Relaxed surfaces of VO4Tl3 (Imm2)

Miller indices refer to the conventional cell with roughly a = 6.0 Å, b = 8.0 Å, c = 6.2 Å. A slab's termination, or an adsorbate's site, needn't be the most stable one. Unless it was free, the lattice is the bulk crystal's, which may come from another functional.

A (110) slab (24 O, 18 Tl and 6 V atoms), relaxed in r2SCAN+rVV10:
48
Lattice="6.3579 0 0 0 10.0121 0 0 0 28.7846" pbc="T T F"
Tl 0.352 6.41 7.724
Tl 0.155 2.711 8.249
O 2.54 5.606 8.22
O 5.475 0.427 8.402
Tl 3.479 8.163 8.511
O 1.059 8.47 8.997
O 4.667 4.025 9.272
V 3.321 5.002 9.622
V 0.078 9.77 9.605
O 1.018 1.05 10.251
O 3.885 6.395 10.486
O 2.252 4.081 10.621
Tl 3.422 1.739 10.708
O 5.444 9.079 10.856
Tl 6.333 6.602 11.046
Tl 0.274 3.209 11.904
Tl 3.379 8.385 12.141
O 2.326 2.407 13.102
Tl 3.319 4.837 13.132
Tl 0.241 9.837 13.096
O 5.439 7.413 13.292
O 4.286 0.504 13.615
O 0.941 5.366 13.614
V 3.245 1.639 14.338
V 0.066 6.579 14.447
O 4.12 2.852 15.171
O 1.107 7.714 15.17
O 2.26 0.804 15.492
Tl 0.14 3.38 15.653
O 5.505 5.811 15.682
Tl 3.419 8.392 15.689
Tl 0.2 9.845 16.644
Tl 3.453 5.009 16.881
Tl 3.154 1.615 17.739
O 2.265 9.151 17.929
Tl 0.243 6.479 18.076
O 5.431 4.136 18.163
O 0.706 1.822 18.298
O 4.197 7.168 18.534
V 0.142 3.216 19.163
V 3.257 8.459 19.18
O 1.488 4.193 19.512
O 4.238 9.76 19.788
Tl 0.3 0.055 20.274
O 2.296 7.791 20.383
Tl 3.334 5.506 20.535
O 5.719 2.611 20.564
Tl 3.531 1.807 21.06

A (101) slab (24 O, 18 Tl and 6 V atoms), relaxed in r2SCAN+rVV10 with the first 20 atoms held:
48
Lattice="8.1362 0 0 0 8.6294 0 0 0 27.4565" pbc="T T F"
Tl 2.149 2.506 11.579
Tl 5.987 2.506 11.579
Tl 1.919 6.821 11.579
Tl 6.217 6.821 11.579
O 4.068 0.691 11.919
O 0 5.005 11.919
V 4.068 0.419 13.623
V 0 4.733 13.623
Tl 0 0.579 13.77
Tl 4.068 4.893 13.77
O 0 3.059 14.04
O 4.068 7.374 14.04
O 2.657 1.127 14.273
O 5.479 1.127 14.273
O 1.411 5.441 14.273
O 6.726 5.441 14.273
Tl 1.919 2.876 15.878
Tl 6.217 2.876 15.878
Tl 2.149 7.19 15.878
Tl 5.987 7.19 15.878
O 0.036 0.302 7.655
Tl 6.381 2.06 7.668
O 4.032 4.617 7.655
Tl 5.823 6.375 7.668
V 0.094 0.068 9.303
V 3.974 4.383 9.303
Tl 3.889 0.276 9.404
Tl 0.179 4.591 9.404
O 4.171 2.705 9.729
O 8.033 7.02 9.729
O 6.885 0.967 9.917
O 5.319 5.281 9.917
O 1.572 0.64 10.008
O 2.496 4.955 10.008
O 8.078 0.97 16.259
O 4.127 5.284 16.259
V 0.226 0.857 17.952
V 3.842 5.172 17.952
O 1.903 1.067 18.309
O 2.165 5.381 18.309
O 4.348 3.678 18.6
O 7.857 7.992 18.6
O 7.528 2.164 18.693
O 4.676 6.479 18.693
Tl 5.238 1.519 19.238
Tl 6.966 5.833 19.238
Tl 1.75 3.222 19.673
Tl 2.318 7.537 19.673
